Relaxed surfaces of KPtVO4 (C2/m)

Miller indices refer to the conventional cell with roughly a = 8.8 Å, b = 9.5 Å, c = 6.7 Å, beta = 127.0°. A slab's termination, or an adsorbate's site, needn't be the most stable one. Unless it was free, the lattice is the bulk crystal's, which may come from another functional.

A (001) slab with H added as an adsorbate (1 H, 4 K, 16 O, 4 Pt and 4 V atoms, net moment 1 μB), relaxed in r2SCAN+rVV10 with the first 15 atoms held:
29
Lattice="6.4751 0 0 -0.4128 6.4619 0 0 0 26.248" pbc="T T F"
K 0.387 5.871 7.101
O 3.18 5.691 7.767
O 5.239 3.823 7.867
Pt 3.304 3.762 8.259
O 1.36 3.736 8.538
O 3.441 1.837 8.63
V 3.334 0.245 9.17
V -0.17 3.417 9.185
O 6.18 1.838 9.774
O 1.358 6.4 9.763
Pt 5.893 6.378 10.144
O 3.956 6.358 10.545
O 5.99 4.435 10.578
K 2.007 4.786 11.799
K 4.662 2.323 11.949
O 2.667 1.103 13.343
O 0.365 2.797 13.388
Pt 0.731 0.867 13.754
O 0.761 5.424 13.932
O 5.267 0.562 14.108
V 3.683 0.818 14.732
V 0.354 3.921 14.716
H 4.987 5.367 14.705
O 5.04 4.469 15.103
Pt 3.132 4.035 15.677
O 2.796 5.975 15.739
O 3.561 2.132 15.819
O 1.236 3.663 16.237
K 1.286 1.042 16.928

A (001) slab with H added as an adsorbate (1 H, 4 K, 16 O, 4 Pt and 4 V atoms, net moment 1 μB), relaxed in r2SCAN+rVV10 with the first 15 atoms held:
29
Lattice="6.4751 0 0 -0.4128 6.4619 0 0 0 26.248" pbc="T T F"
K 0.387 5.871 7.101
O 3.18 5.691 7.767
O 5.239 3.823 7.867
Pt 3.304 3.762 8.259
O 1.36 3.736 8.538
O 3.441 1.837 8.63
V 3.334 0.245 9.17
V -0.17 3.417 9.185
O 6.18 1.838 9.774
O 1.358 6.4 9.763
Pt 5.893 6.378 10.144
O 3.956 6.358 10.545
O 5.99 4.435 10.578
K 2.007 4.786 11.799
K 4.662 2.323 11.949
O 2.655 0.769 13.195
O 0.624 2.648 13.199
Pt 0.725 0.721 13.7
O 0.404 5.213 13.819
O 5.232 0.706 14.005
V 0.281 3.703 14.55
V 3.66 0.462 14.617
O 5.203 3.452 15.178
O 3.113 5.34 15.152
H 1.148 0.688 15.316
Pt 3.265 3.422 15.505
O 1.329 3.384 15.911
O 3.47 1.509 16.015
K 5.963 1.643 16.95

A (001) slab (4 K, 16 O, 4 Pt and 4 V atoms), relaxed in r2SCAN+rVV10 with the first 15 atoms held:
28
Lattice="6.4751 0 0 -0.4128 6.4619 0 0 0 26.248" pbc="T T F"
K 0.387 5.871 7.101
O 3.18 5.691 7.767
O 5.239 3.823 7.867
Pt 3.304 3.762 8.259
O 1.36 3.736 8.538
O 3.441 1.837 8.63
V 3.334 0.245 9.17
V -0.17 3.417 9.185
O 6.18 1.838 9.774
O 1.358 6.4 9.763
Pt 5.893 6.378 10.144
O 3.956 6.358 10.545
O 5.99 4.435 10.578
K 2.007 4.786 11.799
K 4.662 2.323 11.949
O 2.72 0.736 13.19
O 0.681 2.67 13.175
Pt 0.775 0.724 13.58
O 5.322 0.713 13.975
O 0.479 5.261 13.976
V 3.761 0.424 14.571
V 0.309 3.682 14.563
O 5.229 3.395 15.143
O 3.184 5.317 15.15
Pt 3.295 3.388 15.477
O 3.354 1.452 15.929
O 1.359 3.343 15.924
K 0.847 0.83 16.665

A (001) slab (4 K, 16 O, 4 Pt and 4 V atoms), relaxed in HSE06+D4 with the first 15 atoms held:
28
Lattice="6.4751 0 0 -0.4128 6.4619 0 0 0 26.248" pbc="T T F"
K 0.387 5.871 7.101
O 3.18 5.691 7.767
O 5.239 3.823 7.867
Pt 3.304 3.762 8.259
O 1.36 3.736 8.538
O 3.441 1.837 8.63
V 3.334 0.245 9.17
V -0.17 3.417 9.185
O 6.18 1.838 9.774
O 1.358 6.4 9.763
Pt 5.893 6.378 10.144
O 3.956 6.358 10.545
O 5.99 4.435 10.578
K 2.007 4.786 11.799
K 4.662 2.323 11.949
O 2.758 0.785 13.312
O 0.701 2.715 13.272
Pt 0.817 0.77 13.679
O 5.351 0.754 14.034
O 0.54 5.306 14.025
V 0.412 3.752 14.632
V 3.814 0.459 14.653
O 3.305 5.36 15.221
O 5.386 3.46 15.315
Pt 3.439 3.432 15.572
O 1.496 3.368 15.914
O 3.565 1.493 16.019
K 6.366 1.322 16.743

A (001) slab with H added as an adsorbate (1 H, 4 K, 16 O, 4 Pt and 4 V atoms, net moment 1 μB), relaxed in HSE06+D4 with the first 15 atoms held:
29
Lattice="6.4751 0 0 -0.4128 6.4619 0 0 0 26.248" pbc="T T F"
K 0.387 5.871 7.101
O 3.18 5.691 7.767
O 5.239 3.823 7.867
Pt 3.304 3.762 8.259
O 1.36 3.736 8.538
O 3.441 1.837 8.63
V 3.334 0.245 9.17
V -0.17 3.417 9.185
O 6.18 1.838 9.774
O 1.358 6.4 9.763
Pt 5.893 6.378 10.144
O 3.956 6.358 10.545
O 5.99 4.435 10.578
K 2.007 4.786 11.799
K 4.662 2.323 11.949
O 2.707 1.168 13.463
O 0.353 2.83 13.474
Pt 0.766 0.907 13.812
O 0.817 5.47 13.956
O 5.302 0.605 14.152
V 3.75 0.873 14.802
V 0.41 3.976 14.769
H 5.078 5.445 14.817
O 5.13 4.56 15.227
O 3.666 2.198 15.848
Pt 3.233 4.108 15.752
O 2.874 6.049 15.809
O 1.332 3.721 16.254
K 1.354 1.13 16.996
